Relaxed surfaces of Al3SbTe3 (Cm)

Miller indices refer to the conventional cell with roughly a = 8.5 Å, b = 8.5 Å, c = 7.3 Å, beta = 125.7°. A slab's termination, or an adsorbate's site, needn't be the most stable one. Unless it was free, the lattice is the bulk crystal's, which may come from another functional.

A (110) slab (9 Al, 3 Sb and 9 Te atoms), relaxed in r2SCAN+rVV10 with the first 7 atoms held:
21
Lattice="5.9877 0 0 2.9911 6.6997 0 0 0 29.0452" pbc="T T F"
Te 4.59 1.922 12.491
Al 6.078 4.005 13.259
Te 4.457 6.081 13.746
Al 2.971 1.434 14.553
Sb 7.339 3.285 15.443
Al 2.983 5.299 15.837
Te 4.618 0.791 16.554
Te 7.501 5.944 7.006
Al 5.709 1.04 8.35
Te 4.414 3.344 8.331
Al 6.033 5.367 9.066
Sb 1.493 0.527 10.114
Al 2.971 2.65 10.493
Te 7.563 4.784 11.184
Te 4.59 4.643 17.85
Al 6.117 6.667 18.642
Te 1.616 2.134 19.032
Al 3.073 4.194 20.01
Al 5.644 1.545 20.649
Sb 7.343 6.006 20.891
Te 4.633 3.478 21.946

A (010) slab (24 Al, 8 Sb and 24 Te atoms), relaxed in r2SCAN+rVV10:
56
Lattice="7.3191 0 0 -2.4059 13.8319 0 0 0 31.2428" pbc="T T F"
Te 2.138 9.505 7.032
Sb -0.426 13.398 7.018
Al 0.134 11.014 7.568
Te -1.583 9.141 8.503
Al 3.484 0.043 9.035
Te 3.862 2.664 9.073
Al 3.369 10.277 9.141
Te 3.636 12.91 9.092
Te 1.604 6.007 9.16
Al 1.628 3.415 9.903
Al -0.131 7.837 10.246
Sb -0.362 2.552 11.335
Te 5.386 6.033 11.274
Sb 2.131 9.322 11.317
Te 0.044 12.753 11.294
Al 4.902 13.749 11.265
Al 2.839 6.799 11.357
Te 3.695 2.556 13.382
Al 1.126 3.299 13.387
Te -1.274 9.482 13.407
Al 3.443 10.248 13.474
Te 3.728 12.884 13.545
Al 1.183 13.694 13.499
Te 1.483 5.953 13.578
Al -1.092 6.791 13.661
Te -0.128 2.355 15.587
Al 4.784 3.519 15.62
Sb 4.643 6.131 15.629
Al -0.079 10.435 15.623
Sb -0.219 13.046 15.614
Te 2.329 9.271 15.656
Al 1.365 13.707 17.582
Te 1.271 5.968 17.698
Al 6.045 6.778 17.744
Te 3.94 12.869 17.665
Te 3.588 2.566 17.836
Al 0.987 3.332 17.769
Te -1.168 9.472 17.861
Al 3.583 10.215 17.855
Sb -0.326 2.406 19.925
Te 4.906 5.837 19.949
Sb 2.094 9.468 19.908
Al -2.024 13.715 19.886
Al 2.446 6.833 19.977
Te 0.524 12.949 19.968
Al 4.731 0.921 20.996
Al 4.084 10.331 21.34
Al 0.912 3.361 22.102
Te 4.06 12.923 22.083
Te 1.179 5.994 22.151
Al 5.941 6.959 22.207
Te -1.001 9.58 22.17
Te 3.28 2.225 22.74
Al 4.996 4.098 23.675
Te -0.319 2.589 24.211
Sb 4.436 6.482 24.225

A (20-1) slab (12 Al, 4 Sb and 12 Te atoms), relaxed in r2SCAN+rVV10 with the first 14 atoms held:
28
Lattice="7.3371 0 0 -2.4349 6.9212 0 0 0 29.3487" pbc="T T F"
Te 0.033 2.447 11.367
Te 2.605 6.078 11.367
Al 2.521 3.411 11.463
Te -1.25 6.082 13.393
Al 3.693 0.078 13.487
Al 6.054 3.411 13.487
Sb 3.55 2.682 13.754
Te 0.164 2.611 15.594
Te 2.494 5.9 15.594
Al -2.355 6.865 15.69
Te 3.646 2.614 17.621
Al -1.182 3.531 17.714
Al 1.178 6.865 17.714
Sb -1.326 6.136 17.982
Te 0.011 2.688 7.075
Te 2.37 6.019 7.075
Al 6.968 0.261 7.752
Te 3.606 2.643 9.163
Al -1.202 3.507 9.196
Al 1.195 6.891 9.196
Sb -1.282 6.104 9.551
Te 0.034 2.402 19.824
Te 2.647 6.092 19.824
Al 2.521 3.411 19.915
Al 3.222 0.247 21.322
Al 5.738 3.8 21.322
Sb 3.524 2.7 22.267
Te -1.023 5.921 22.615

A (111) slab (12 Al, 4 Sb and 12 Te atoms), relaxed in r2SCAN+rVV10 with the first 11 atoms held:
28
Lattice="5.9877 0 0 -2.9774 10.8045 0 0 0 26.7803" pbc="T T F"
Al 2.964 1.575 10.92
Sb -1.646 10.435 11.575
Al -0.026 8.387 11.719
Te -1.531 6.204 12.035
Al 0.09 4.159 12.64
Te 4.59 1.969 13.004
Te 1.621 8.819 13.776
Al 2.983 6.559 14.238
Sb 1.351 4.615 14.893
Al 2.971 2.566 15.037
Te 1.466 0.383 15.353
Te -1.581 9.612 7.074
Sb 4.425 5.285 7.392
Al -0.496 7.501 8.039
Te 4.433 1.279 8.715
Al -0.312 3.615 8.779
Al 3.123 10.02 9.262
Te 1.586 7.797 9.701
Te 1.667 3.904 10.509
Al 0.133 9.184 15.969
Te -1.317 6.929 16.305
Te 4.646 3.01 17.06
Al 0.039 0.71 17.62
Al 2.697 7.443 17.924
Sb 1.324 9.607 18.303
Al 2.58 3.267 18.638
Te 1.799 5.56 19.392
Te 1.378 1.351 19.751
